Relaxed structures from a DFT study of an adlayer of SiCl on Co(0001)

They can include metastable forms and reference structures, such as a clean host or a free molecule. Learned potentials proposed many of the starting structures, and made any amorphous part.

A slab (Cl6Co64Si6, net moment 95.1 μB), relaxed in rev-vdW-DF2 with the first 32 atoms held:
76
Lattice="9.913 0 0 -4.9565 8.5849 0 0 0 22.5" pbc="T T F"
Co 0 1.431 6
Co 2.478 1.431 6
Co 4.957 1.431 6
Co 7.435 1.431 6
Co -1.239 3.577 6
Co 1.239 3.577 6
Co 3.717 3.577 6
Co 6.196 3.577 6
Co -2.478 5.723 6
Co 0 5.723 6
Co 2.478 5.723 6
Co 4.957 5.723 6
Co -3.717 7.87 6
Co -1.239 7.87 6
Co 1.239 7.87 6
Co 3.717 7.87 6
Co 1.239 0.715 8.001
Co 3.717 0.715 8.001
Co 6.196 0.715 8.001
Co 8.674 0.715 8.001
Co 0 2.862 8.001
Co 2.478 2.862 8.001
Co 4.957 2.862 8.001
Co 7.435 2.862 8.001
Co -1.239 5.008 8.001
Co 1.239 5.008 8.001
Co 3.717 5.008 8.001
Co 6.196 5.008 8.001
Co -2.478 7.154 8.001
Co 0 7.154 8.001
Co 2.478 7.154 8.001
Co 4.957 7.154 8.001
Co -1.237 3.558 10.025
Co 3.719 3.558 10.025
Co -2.498 5.709 9.991
Co 0.021 5.711 9.991
Co 2.458 5.709 9.991
Co 4.977 5.711 9.991
Co -3.716 7.881 10.015
Co -1.237 7.891 9.975
Co 1.241 7.881 10.015
Co 3.719 7.891 9.975
Co 0.004 1.432 10.058
Co 2.477 1.431 10.059
Co 4.96 1.432 10.058
Co 7.434 1.431 10.059
Co 1.241 3.576 10.068
Co 6.198 3.576 10.068
Co -1.239 5.085 11.902
Co 3.718 5.085 11.903
Co -2.41 7.12 11.921
Co -0.061 7.119 11.925
Co 2.546 7.12 11.92
Co 4.896 7.119 11.925
Co 3.722 0.676 11.979
Co 8.678 0.676 11.979
Co 1.241 5.052 12.011
Co 6.198 5.052 12.011
Co 1.243 0.672 12.092
Co 6.2 0.673 12.092
Co 0.01 2.866 12.073
Co 2.477 2.866 12.078
Co 4.967 2.866 12.073
Co 7.433 2.867 12.078
Si -3.709 7.623 13.616
Si 1.249 7.623 13.616
Si 1.241 2.114 13.748
Si 6.199 2.114 13.748
Si -1.232 3.775 13.658
Si 3.724 3.774 13.659
Cl -1.231 4.404 15.613
Cl 3.725 4.4 15.615
Cl -3.711 7.19 15.622
Cl 1.251 7.192 15.622
Cl 1.244 2.018 15.803
Cl 6.204 2.019 15.803

A slab (Cl6Co64Si6, net moment 95.8 μB), relaxed in rev-vdW-DF2 with the first 32 atoms held:
76
Lattice="9.913 0 0 -4.9565 8.5849 0 0 0 22.5" pbc="T T F"
Co 0 1.431 6
Co 2.478 1.431 6
Co 4.957 1.431 6
Co 7.435 1.431 6
Co -1.239 3.577 6
Co 1.239 3.577 6
Co 3.717 3.577 6
Co 6.196 3.577 6
Co -2.478 5.723 6
Co 0 5.723 6
Co 2.478 5.723 6
Co 4.957 5.723 6
Co -3.717 7.87 6
Co -1.239 7.87 6
Co 1.239 7.87 6
Co 3.717 7.87 6
Co 1.239 0.715 8.001
Co 3.717 0.715 8.001
Co 6.196 0.715 8.001
Co 8.674 0.715 8.001
Co 0 2.862 8.001
Co 2.478 2.862 8.001
Co 4.957 2.862 8.001
Co 7.435 2.862 8.001
Co -1.239 5.008 8.001
Co 1.239 5.008 8.001
Co 3.717 5.008 8.001
Co 6.196 5.008 8.001
Co -2.478 7.154 8.001
Co 0 7.154 8.001
Co 2.478 7.154 8.001
Co 4.957 7.154 8.001
Co 1.241 3.576 9.931
Co 3.72 7.868 9.931
Co 0.005 1.428 10.019
Co 2.485 1.413 10.028
Co 7.423 1.44 10.031
Co -1.253 3.583 10.031
Co 3.737 3.58 10.028
Co 6.202 3.573 10.047
Co -0.012 5.733 10.031
Co 2.484 5.72 10.019
Co 4.964 5.705 10.028
Co -3.698 7.873 10.028
Co -1.232 7.866 10.047
Co 1.225 7.875 10.031
Co 4.956 1.431 10.056
Co -2.479 5.724 10.056
Co 8.677 0.641 11.927
Co 0.065 2.896 11.927
Co 2.431 2.889 11.899
Co 1.242 4.934 11.927
Co 2.544 7.189 11.927
Co 4.91 7.181 11.899
Co 1.207 0.734 12.021
Co 6.223 0.7 11.985
Co -1.212 4.992 11.985
Co 3.685 5.027 12.021
Co 3.708 0.731 12.079
Co 7.506 2.821 12.093
Co 4.939 2.862 12.079
Co 6.186 5.023 12.079
Co 0.071 7.113 12.093
Co -2.496 7.154 12.079
Si -0.99 2.002 13.631
Si 1.488 6.295 13.631
Si 3.529 2.255 13.677
Si 6.242 3.55 13.726
Si 6.007 6.547 13.677
Si -1.192 7.843 13.726
Cl -0.628 1.794 15.64
Cl 3.026 2.546 15.644
Cl 1.849 6.087 15.64
Cl 5.504 6.838 15.644
Cl 6.326 3.502 15.784
Cl -1.109 7.794 15.784

A slab (Cl6Co64Si6, net moment 95.8 μB), relaxed in rev-vdW-DF2 with the first 32 atoms held:
76
Lattice="9.913 0 0 -4.9565 8.5849 0 0 0 22.5" pbc="T T F"
Co 0 1.431 6
Co 2.478 1.431 6
Co 4.957 1.431 6
Co 7.435 1.431 6
Co -1.239 3.577 6
Co 1.239 3.577 6
Co 3.717 3.577 6
Co 6.196 3.577 6
Co -2.478 5.723 6
Co 0 5.723 6
Co 2.478 5.723 6
Co 4.957 5.723 6
Co -3.717 7.87 6
Co -1.239 7.87 6
Co 1.239 7.87 6
Co 3.717 7.87 6
Co 1.239 0.715 8.001
Co 3.717 0.715 8.001
Co 6.196 0.715 8.001
Co 8.674 0.715 8.001
Co 0 2.862 8.001
Co 2.478 2.862 8.001
Co 4.957 2.862 8.001
Co 7.435 2.862 8.001
Co -1.239 5.008 8.001
Co 1.239 5.008 8.001
Co 3.717 5.008 8.001
Co 6.196 5.008 8.001
Co -2.478 7.154 8.001
Co 0 7.154 8.001
Co 2.478 7.154 8.001
Co 4.957 7.154 8.001
Co -1.237 3.576 9.93
Co 1.241 7.868 9.93
Co 0.007 1.413 10.028
Co 4.944 1.44 10.031
Co 7.44 1.428 10.019
Co 1.259 3.58 10.028
Co 3.725 3.573 10.047
Co 6.182 3.583 10.031
Co -2.49 5.732 10.031
Co 0.005 5.72 10.019
Co 2.485 5.705 10.028
Co -3.711 7.866 10.048
Co -1.253 7.875 10.031
Co 3.737 7.873 10.028
Co 2.478 1.431 10.056
Co 4.956 5.724 10.056
Co 6.197 0.641 11.926
Co -0.048 2.89 11.898
Co 7.5 2.898 11.926
Co -1.237 4.935 11.928
Co 0.064 7.188 11.928
Co 2.43 7.181 11.898
Co 3.743 0.7 11.985
Co 8.641 0.735 12.022
Co 1.206 5.027 12.021
Co 6.222 4.993 11.985
Co 1.228 0.733 12.078
Co 5.029 2.82 12.093
Co 2.461 2.862 12.078
Co 3.708 5.023 12.078
Co -2.411 7.115 12.092
Co 4.936 7.155 12.078
Si 6.449 2 13.631
Si -0.999 6.3 13.632
Si 1.05 2.258 13.677
Si 3.766 3.549 13.725
Si 3.526 6.546 13.677
Si -3.677 7.846 13.725
Cl 6.812 1.79 15.639
Cl 0.547 2.558 15.642
Cl -0.647 6.097 15.642
Cl 3.014 6.832 15.642
Cl 3.852 3.499 15.783
Cl -3.602 7.802 15.783

A slab (Cl7Co64Si7, net moment 93.7 μB), relaxed in rev-vdW-DF2 with the first 32 atoms held:
78
Lattice="9.913 0 0 -4.9565 8.5849 0 0 0 22.5" pbc="T T F"
Co 0 1.431 6
Co 2.478 1.431 6
Co 4.957 1.431 6
Co 7.435 1.431 6
Co -1.239 3.577 6
Co 1.239 3.577 6
Co 3.717 3.577 6
Co 6.196 3.577 6
Co -2.478 5.723 6
Co 0 5.723 6
Co 2.478 5.723 6
Co 4.957 5.723 6
Co -3.717 7.87 6
Co -1.239 7.87 6
Co 1.239 7.87 6
Co 3.717 7.87 6
Co 1.239 0.715 8.001
Co 3.717 0.715 8.001
Co 6.196 0.715 8.001
Co 8.674 0.715 8.001
Co 0 2.862 8.001
Co 2.478 2.862 8.001
Co 4.957 2.862 8.001
Co 7.435 2.862 8.001
Co -1.239 5.008 8.001
Co 1.239 5.008 8.001
Co 3.717 5.008 8.001
Co 6.196 5.008 8.001
Co -2.478 7.154 8.001
Co 0 7.154 8.001
Co 2.478 7.154 8.001
Co 4.957 7.154 8.001
Co -0.01 1.404 10.049
Co 2.47 1.429 10.043
Co 4.957 1.441 9.985
Co -1.238 3.584 9.961
Co 1.273 3.569 9.967
Co 6.199 3.568 10.026
Co -2.477 5.724 10.038
Co 0.009 5.727 10.001
Co 2.494 5.721 10.025
Co 4.95 5.726 9.975
Co 1.251 7.84 9.976
Co -3.718 7.876 10.023
Co -1.245 7.866 10.007
Co 7.461 1.438 10.057
Co 3.731 3.563 10.102
Co 3.707 7.889 10.079
Co 6.137 0.614 11.874
Co 0.016 2.934 11.872
Co 1.252 4.94 11.941
Co 3.761 0.733 11.952
Co 7.506 3.005 11.981
Co -1.155 5 11.996
Co 6.112 4.99 11.957
Co 3.739 5.054 12.024
Co 4.982 7.12 11.951
Co -0.039 7.17 11.976
Co 1.236 0.709 12.087
Co 2.44 2.84 12.068
Co 5.081 2.774 12.117
Co -2.479 7.146 12.059
Co 2.434 7.124 12.077
Co 8.566 0.811 12.366
Si 6.691 1.784 13.622
Si -2.522 5.586 13.634
Si 2.605 0.024 13.697
Si 0.162 1.778 13.706
Si 3.806 3.588 13.679
Si 1.107 6.291 13.662
Si 3.784 7.652 13.722
Cl 2.975 0.136 15.711
Cl 6.54 1.573 15.663
Cl 0.206 2.361 15.673
Cl 3.701 3.758 15.721
Cl -2.653 5.245 15.653
Cl 0.864 6.197 15.695
Cl 4.181 7.408 15.726

A slab (Cl7Co64Si7, net moment 94.3 μB), relaxed in rev-vdW-DF2 with the first 32 atoms held:
78
Lattice="9.913 0 0 -4.9565 8.5849 0 0 0 22.5" pbc="T T F"
Co 0 1.431 6
Co 2.478 1.431 6
Co 4.957 1.431 6
Co 7.435 1.431 6
Co -1.239 3.577 6
Co 1.239 3.577 6
Co 3.717 3.577 6
Co 6.196 3.577 6
Co -2.478 5.723 6
Co 0 5.723 6
Co 2.478 5.723 6
Co 4.957 5.723 6
Co -3.717 7.87 6
Co -1.239 7.87 6
Co 1.239 7.87 6
Co 3.717 7.87 6
Co 1.239 0.715 8.001
Co 3.717 0.715 8.001
Co 6.196 0.715 8.001
Co 8.674 0.715 8.001
Co 0 2.862 8.001
Co 2.478 2.862 8.001
Co 4.957 2.862 8.001
Co 7.435 2.862 8.001
Co -1.239 5.008 8.001
Co 1.239 5.008 8.001
Co 3.717 5.008 8.001
Co 6.196 5.008 8.001
Co -2.478 7.154 8.001
Co 0 7.154 8.001
Co 2.478 7.154 8.001
Co 4.957 7.154 8.001
Co 3.722 7.867 9.893
Co 0.019 1.44 10.003
Co 7.419 1.439 10.004
Co -1.236 3.581 10.037
Co 1.247 3.572 10.028
Co 6.195 3.574 10.028
Co -2.472 5.72 10.04
Co -0.002 5.719 10.037
Co 2.479 5.702 10.003
Co 4.958 5.702 10.003
Co -3.698 7.879 10.003
Co -1.236 7.872 10.028
Co 1.225 7.88 10.004
Co 2.488 1.432 10.063
Co 4.952 1.433 10.066
Co 3.721 3.568 10.063
Co 8.679 0.636 11.856
Co 2.55 7.189 11.856
Co 4.898 7.188 11.857
Co 1.213 0.698 11.983
Co 6.23 0.696 11.988
Co -0.017 2.829 12.039
Co 7.463 2.829 12.034
Co -1.234 5.005 11.97
Co 1.258 5.037 12.039
Co 3.719 5.039 11.983
Co 6.183 5.04 12.042
Co -2.511 7.149 12.041
Co 0.043 7.147 12.034
Co 3.722 0.707 12.092
Co 2.483 2.858 12.086
Co 4.966 2.862 12.092
Si 8.677 1.881 13.632
Si 1.472 6.566 13.632
Si 5.972 6.57 13.636
Si 1.157 3.623 13.709
Si 6.302 3.627 13.711
Si -1.228 7.753 13.711
Si 3.723 2.143 13.768
Cl 8.677 1.253 15.58
Cl 2.019 6.875 15.579
Cl 5.432 6.885 15.584
Cl 0.856 3.793 15.743
Cl 6.599 3.806 15.746
Cl -1.229 7.407 15.746
Cl 3.732 2.139 15.828

A slab (Cl7Co64Si7, net moment 93.8 μB), relaxed in rev-vdW-DF2 with the first 32 atoms held:
78
Lattice="9.913 0 0 -4.9565 8.5849 0 0 0 22.5" pbc="T T F"
Co 0 1.431 6
Co 2.478 1.431 6
Co 4.957 1.431 6
Co 7.435 1.431 6
Co -1.239 3.577 6
Co 1.239 3.577 6
Co 3.717 3.577 6
Co 6.196 3.577 6
Co -2.478 5.723 6
Co 0 5.723 6
Co 2.478 5.723 6
Co 4.957 5.723 6
Co -3.717 7.87 6
Co -1.239 7.87 6
Co 1.239 7.87 6
Co 3.717 7.87 6
Co 1.239 0.715 8.001
Co 3.717 0.715 8.001
Co 6.196 0.715 8.001
Co 8.674 0.715 8.001
Co 0 2.862 8.001
Co 2.478 2.862 8.001
Co 4.957 2.862 8.001
Co 7.435 2.862 8.001
Co -1.239 5.008 8.001
Co 1.239 5.008 8.001
Co 3.717 5.008 8.001
Co 6.196 5.008 8.001
Co -2.478 7.154 8.001
Co 0 7.154 8.001
Co 2.478 7.154 8.001
Co 4.957 7.154 8.001
Co -0.01 1.404 10.049
Co 2.47 1.429 10.043
Co 4.956 1.441 9.985
Co -1.238 3.584 9.96
Co 1.272 3.569 9.968
Co 6.198 3.568 10.026
Co -2.477 5.723 10.038
Co 0.009 5.727 10.001
Co 2.494 5.721 10.025
Co 4.95 5.726 9.975
Co 1.25 7.84 9.976
Co -3.718 7.876 10.023
Co -1.246 7.866 10.007
Co 7.461 1.438 10.056
Co 3.731 3.563 10.101
Co 3.706 7.89 10.08
Co 6.138 0.614 11.873
Co 0.016 2.934 11.874
Co 1.252 4.94 11.942
Co 4.982 7.12 11.95
Co 3.761 0.732 11.952
Co 7.506 3.005 11.982
Co -1.153 5 11.994
Co 6.111 4.99 11.957
Co 3.739 5.054 12.024
Co -0.039 7.17 11.976
Co 1.237 0.708 12.085
Co 2.44 2.839 12.068
Co 5.08 2.774 12.117
Co -2.48 7.146 12.058
Co 2.434 7.124 12.077
Co 8.567 0.812 12.364
Si 6.689 1.785 13.621
Si -2.52 5.584 13.633
Si 2.604 0.023 13.696
Si 0.165 1.773 13.707
Si 3.805 3.588 13.679
Si 1.108 6.293 13.662
Si 3.785 7.653 13.722
Cl 2.978 0.135 15.711
Cl 6.54 1.574 15.662
Cl 0.209 2.36 15.672
Cl 3.7 3.758 15.72
Cl -2.649 5.244 15.652
Cl 0.867 6.198 15.696
Cl 4.186 7.407 15.725

A slab (Cl7Co64Si7, net moment 94.2 μB), relaxed in rev-vdW-DF2 with the first 32 atoms held:
78
Lattice="9.913 0 0 -4.9565 8.5849 0 0 0 22.5" pbc="T T F"
Co 0 1.431 6
Co 2.478 1.431 6
Co 4.957 1.431 6
Co 7.435 1.431 6
Co -1.239 3.577 6
Co 1.239 3.577 6
Co 3.717 3.577 6
Co 6.196 3.577 6
Co -2.478 5.723 6
Co 0 5.723 6
Co 2.478 5.723 6
Co 4.957 5.723 6
Co -3.717 7.87 6
Co -1.239 7.87 6
Co 1.239 7.87 6
Co 3.717 7.87 6
Co 1.239 0.715 8.001
Co 3.717 0.715 8.001
Co 6.196 0.715 8.001
Co 8.674 0.715 8.001
Co 0 2.862 8.001
Co 2.478 2.862 8.001
Co 4.957 2.862 8.001
Co 7.435 2.862 8.001
Co -1.239 5.008 8.001
Co 1.239 5.008 8.001
Co 3.717 5.008 8.001
Co 6.196 5.008 8.001
Co -2.478 7.154 8.001
Co 0 7.154 8.001
Co 2.478 7.154 8.001
Co 4.957 7.154 8.001
Co 1.228 7.856 9.931
Co 2.477 1.444 10.029
Co 7.466 1.42 10.049
Co 4.954 1.455 9.981
Co -1.211 3.567 10.012
Co 1.249 3.564 10.027
Co 6.213 3.562 10.002
Co -2.477 5.72 10.012
Co 0 5.719 10.017
Co 2.502 5.702 9.978
Co 4.956 5.742 10.002
Co -3.709 7.891 10.013
Co -1.239 7.869 10.019
Co -0.006 1.424 10.086
Co 3.741 3.587 10.109
Co 3.726 7.899 10.054
Co 6.117 0.602 11.862
Co 3.763 0.741 11.938
Co 7.472 2.897 11.95
Co 6.105 4.95 11.931
Co 1.286 5.026 11.932
Co 2.354 7.126 11.869
Co -1.246 4.995 12.022
Co -2.489 7.144 12.021
Co -0.021 7.136 11.967
Co 5.006 7.16 11.958
Co 1.279 0.72 12.087
Co 5.082 2.774 12.121
Co 0.03 2.883 12.095
Co 2.484 2.862 12.051
Co 3.713 5.147 12.115
Co 8.537 0.643 12.395
Si 6.752 1.667 13.637
Si -2.603 5.646 13.635
Si 3.584 7.208 13.646
Si 3.838 3.638 13.691
Si 0.083 4.46 13.683
Si -2.293 8.563 13.683
Si 0.098 1.476 13.799
Cl -3.082 5.374 15.616
Cl -1.695 8.564 15.648
Cl 6.58 1.637 15.683
Cl 3.636 3.534 15.727
Cl 0.374 4.972 15.65
Cl 3.462 7.035 15.687
Cl 0.208 1.547 15.854

A slab (Cl8Co64Si8, net moment 91.9 μB), relaxed in rev-vdW-DF2 with the first 32 atoms held:
80
Lattice="9.913 0 0 -4.9565 8.5849 0 0 0 22.5" pbc="T T F"
Co 0 1.431 6
Co 2.478 1.431 6
Co 4.957 1.431 6
Co 7.435 1.431 6
Co -1.239 3.577 6
Co 1.239 3.577 6
Co 3.717 3.577 6
Co 6.196 3.577 6
Co -2.478 5.723 6
Co 0 5.723 6
Co 2.478 5.723 6
Co 4.957 5.723 6
Co -3.717 7.87 6
Co -1.239 7.87 6
Co 1.239 7.87 6
Co 3.717 7.87 6
Co 1.239 0.715 8.001
Co 3.717 0.715 8.001
Co 6.196 0.715 8.001
Co 8.674 0.715 8.001
Co 0 2.862 8.001
Co 2.478 2.862 8.001
Co 4.957 2.862 8.001
Co 7.435 2.862 8.001
Co -1.239 5.008 8.001
Co 1.239 5.008 8.001
Co 3.717 5.008 8.001
Co 6.196 5.008 8.001
Co -2.478 7.154 8.001
Co 0 7.154 8.001
Co 2.478 7.154 8.001
Co 4.957 7.154 8.001
Co 0.008 1.427 10.021
Co 2.483 1.435 10.015
Co 4.964 1.427 10.004
Co 7.434 1.424 10.015
Co -1.234 3.582 10.016
Co 1.247 3.573 10.004
Co 3.716 3.571 10.015
Co 6.203 3.573 10.021
Co -2.47 5.719 10.004
Co -0.002 5.717 10.016
Co 2.486 5.719 10.021
Co 4.961 5.728 10.015
Co -3.719 7.863 10.015
Co -1.231 7.865 10.021
Co 1.244 7.874 10.015
Co 3.725 7.865 10.004
Co 1.294 0.684 11.975
Co 3.728 0.719 12.023
Co 6.182 0.724 11.976
Co 8.676 0.705 12.023
Co 7.489 2.83 11.975
Co 0.01 2.865 12.024
Co 2.465 2.869 11.977
Co 4.959 2.852 12.023
Co -1.253 5.016 11.979
Co 1.242 4.998 12.024
Co 3.772 4.976 11.975
Co 6.205 5.011 12.022
Co -2.476 7.144 12.023
Co 0.055 7.123 11.976
Co 2.489 7.157 12.023
Co 4.943 7.162 11.978
Si 7.402 0.017 13.684
Si 0.053 1.4 13.661
Si 3.687 2.164 13.684
Si 6.25 3.548 13.661
Si -0.029 4.311 13.685
Si 2.533 5.693 13.661
Si 6.165 6.455 13.684
Si -1.187 7.839 13.661
Cl 7.155 0.159 15.712
Cl 0.325 1.24 15.686
Cl 3.44 2.306 15.712
Cl 6.522 3.388 15.687
Cl -0.275 4.452 15.713
Cl 2.805 5.535 15.687
Cl 5.918 6.597 15.712
Cl -0.915 7.68 15.687

A slab (Cl8Co64Si8, net moment 88.4 μB), relaxed in rev-vdW-DF2 with the first 32 atoms held:
80
Lattice="9.913 0 0 -4.9565 8.5849 0 0 0 22.5" pbc="T T F"
Co 0 1.431 6
Co 2.478 1.431 6
Co 4.957 1.431 6
Co 7.435 1.431 6
Co -1.239 3.577 6
Co 1.239 3.577 6
Co 3.717 3.577 6
Co 6.196 3.577 6
Co -2.478 5.723 6
Co 0 5.723 6
Co 2.478 5.723 6
Co 4.957 5.723 6
Co -3.717 7.87 6
Co -1.239 7.87 6
Co 1.239 7.87 6
Co 3.717 7.87 6
Co 1.239 0.715 8.001
Co 3.717 0.715 8.001
Co 6.196 0.715 8.001
Co 8.674 0.715 8.001
Co 0 2.862 8.001
Co 2.478 2.862 8.001
Co 4.957 2.862 8.001
Co 7.435 2.862 8.001
Co -1.239 5.008 8.001
Co 1.239 5.008 8.001
Co 3.717 5.008 8.001
Co 6.196 5.008 8.001
Co -2.478 7.154 8.001
Co 0 7.154 8.001
Co 2.478 7.154 8.001
Co 4.957 7.154 8.001
Co -0.024 1.399 9.997
Co 4.944 1.375 10.024
Co 2.495 1.468 9.997
Co 7.477 1.47 10.023
Co 1.226 3.521 10.023
Co 6.172 3.545 9.997
Co -1.223 3.614 9.997
Co 3.76 3.616 10.023
Co -2.491 5.667 10.023
Co 2.455 5.691 9.997
Co 0.043 5.763 10.023
Co 4.973 5.76 9.997
Co -1.263 7.837 9.997
Co 3.705 7.814 10.024
Co -3.675 7.909 10.023
Co 1.255 7.906 9.997
Co 8.795 0.453 12.023
Co 3.436 0.6 12.018
Co 6.484 0.743 12.022
Co 1.199 1.018 12.019
Co 5.078 2.599 12.023
Co -0.282 2.746 12.018
Co 2.767 2.889 12.022
Co 7.394 3.165 12.019
Co 1.36 4.746 12.023
Co 5.914 4.893 12.018
Co -0.951 5.036 12.022
Co 3.677 5.311 12.019
Co -2.357 6.891 12.023
Co 2.196 7.039 12.018
Co 5.245 7.182 12.023
Co -0.04 7.457 12.019
Si 4.952 0.781 13.556
Si 7.993 1.76 13.556
Si 1.235 2.927 13.555
Si 4.275 3.906 13.556
Si -2.483 5.073 13.556
Si 0.558 6.053 13.556
Si 3.713 7.219 13.556
Si -3.158 8.199 13.556
Cl 4.889 0.754 15.599
Cl 7.987 1.829 15.599
Cl 1.171 2.901 15.598
Cl 4.27 3.975 15.599
Cl -2.546 5.047 15.599
Cl 0.552 6.122 15.599
Cl 3.65 7.193 15.599
Cl -3.165 8.268 15.599

A slab (Cl8Co64Si8, net moment 92.4 μB), relaxed in rev-vdW-DF2 with the first 32 atoms held:
80
Lattice="9.913 0 0 -4.9565 8.5849 0 0 0 22.5" pbc="T T F"
Co 0 1.431 6
Co 2.478 1.431 6
Co 4.957 1.431 6
Co 7.435 1.431 6
Co -1.239 3.577 6
Co 1.239 3.577 6
Co 3.717 3.577 6
Co 6.196 3.577 6
Co -2.478 5.723 6
Co 0 5.723 6
Co 2.478 5.723 6
Co 4.957 5.723 6
Co -3.717 7.87 6
Co -1.239 7.87 6
Co 1.239 7.87 6
Co 3.717 7.87 6
Co 1.239 0.715 8.001
Co 3.717 0.715 8.001
Co 6.196 0.715 8.001
Co 8.674 0.715 8.001
Co 0 2.862 8.001
Co 2.478 2.862 8.001
Co 4.957 2.862 8.001
Co 7.435 2.862 8.001
Co -1.239 5.008 8.001
Co 1.239 5.008 8.001
Co 3.717 5.008 8.001
Co 6.196 5.008 8.001
Co -2.478 7.154 8.001
Co 0 7.154 8.001
Co 2.478 7.154 8.001
Co 4.957 7.154 8.001
Co -0.009 1.438 10.016
Co 2.484 1.433 9.973
Co 4.981 1.437 9.972
Co 7.433 1.45 9.998
Co 3.707 3.579 9.997
Co 6.206 3.591 10.012
Co 0.001 5.715 10.021
Co 2.465 5.704 10.018
Co -3.704 7.846 10.011
Co -1.233 7.856 10.033
Co 1.243 7.87 10.02
Co 3.724 7.865 9.961
Co -1.235 3.576 10.051
Co 1.223 3.564 10.064
Co -2.468 5.742 10.053
Co 4.959 5.719 10.055
Co 8.606 0.645 11.903
Co 1.256 0.7 11.941
Co 3.784 0.768 11.892
Co 4.927 2.889 11.928
Co 2.548 7.109 11.941
Co 6.198 0.726 12.028
Co 2.505 2.791 11.996
Co 7.409 2.859 12.044
Co 1.221 5.003 12.002
Co 6.236 4.994 12.011
Co 0.026 7.136 12.04
Co 4.941 7.208 11.983
Co 0.029 2.817 12.133
Co -1.234 5.017 12.073
Co 3.701 4.981 12.062
Co -2.479 7.197 12.108
Si -0.062 1.067 13.637
Si 2.576 0.381 13.652
Si 6.064 2.184 13.676
Si -1.277 3.584 13.75
Si 2.419 4.196 13.685
Si 4.973 5.788 13.659
Si 1.371 7.838 13.654
Si -1.199 6.439 13.765
Cl 9.582 0.499 15.591
Cl 2.812 0.936 15.614
Cl 5.68 2.359 15.679
Cl 2.175 4.22 15.72
Cl 5.233 5.794 15.694
Cl 1.755 7.659 15.659
Cl -1.232 3.497 15.804
Cl -1.251 6.521 15.818

A slab (Cl9Co64Si9, net moment 91 μB), relaxed in rev-vdW-DF2 with the first 32 atoms held:
82
Lattice="9.913 0 0 -4.9565 8.5849 0 0 0 22.5" pbc="T T F"
Co 0 1.431 6
Co 2.478 1.431 6
Co 4.957 1.431 6
Co 7.435 1.431 6
Co -1.239 3.577 6
Co 1.239 3.577 6
Co 3.717 3.577 6
Co 6.196 3.577 6
Co -2.478 5.723 6
Co 0 5.723 6
Co 2.478 5.723 6
Co 4.957 5.723 6
Co -3.717 7.87 6
Co -1.239 7.87 6
Co 1.239 7.87 6
Co 3.717 7.87 6
Co 1.239 0.715 8.001
Co 3.717 0.715 8.001
Co 6.196 0.715 8.001
Co 8.674 0.715 8.001
Co 0 2.862 8.001
Co 2.478 2.862 8.001
Co 4.957 2.862 8.001
Co 7.435 2.862 8.001
Co -1.239 5.008 8.001
Co 1.239 5.008 8.001
Co 3.717 5.008 8.001
Co 6.196 5.008 8.001
Co -2.478 7.154 8.001
Co 0 7.154 8.001
Co 2.478 7.154 8.001
Co 4.957 7.154 8.001
Co -1.22 3.554 9.918
Co -2.49 5.73 9.868
Co 0.03 5.718 9.918
Co -0.024 1.415 10.044
Co 7.456 1.409 10.026
Co 6.169 3.549 9.994
Co 1.273 3.558 10.018
Co 2.48 5.752 10.044
Co 4.934 5.76 10.029
Co -3.761 7.871 10.029
Co -1.228 7.906 9.994
Co 1.268 7.863 10.026
Co 2.492 1.425 10.093
Co 4.922 1.451 10.092
Co 3.729 3.569 10.093
Co 3.717 7.869 10.214
Co -1.288 5.036 11.738
Co 6.291 5.017 11.826
Co -2.439 7.067 11.826
Co 7.499 2.953 11.875
Co -0.049 7.052 11.875
Co 1.229 0.736 12.028
Co 6.184 0.723 11.966
Co -0.02 2.921 11.976
Co 1.177 4.994 11.976
Co 3.694 5.008 12.028
Co 2.491 2.855 12.079
Co 3.689 0.554 12.344
Co 8.608 0.809 12.334
Co 5.08 2.968 12.344
Co 2.362 7.164 12.337
Co 5.103 7.07 12.354
Si -0.323 4.478 13.562
Si 6.78 1.98 13.673
Si 5.158 5.001 13.673
Si -2.987 8.058 13.673
Si 0.445 8.156 13.673
Si 0.211 1.702 13.752
Si 3.711 2.149 13.848
Si 2.348 5.402 13.752
Si 3.753 7.849 13.916
Cl -1.056 4.901 15.418
Cl 7.044 2.122 15.698
Cl 5.49 4.975 15.689
Cl -2.803 7.78 15.689
Cl 0.444 7.861 15.698
Cl 0.469 2.032 15.764
Cl 2.192 5.015 15.764
Cl 3.714 2.147 15.897
Cl 3.764 7.842 15.971
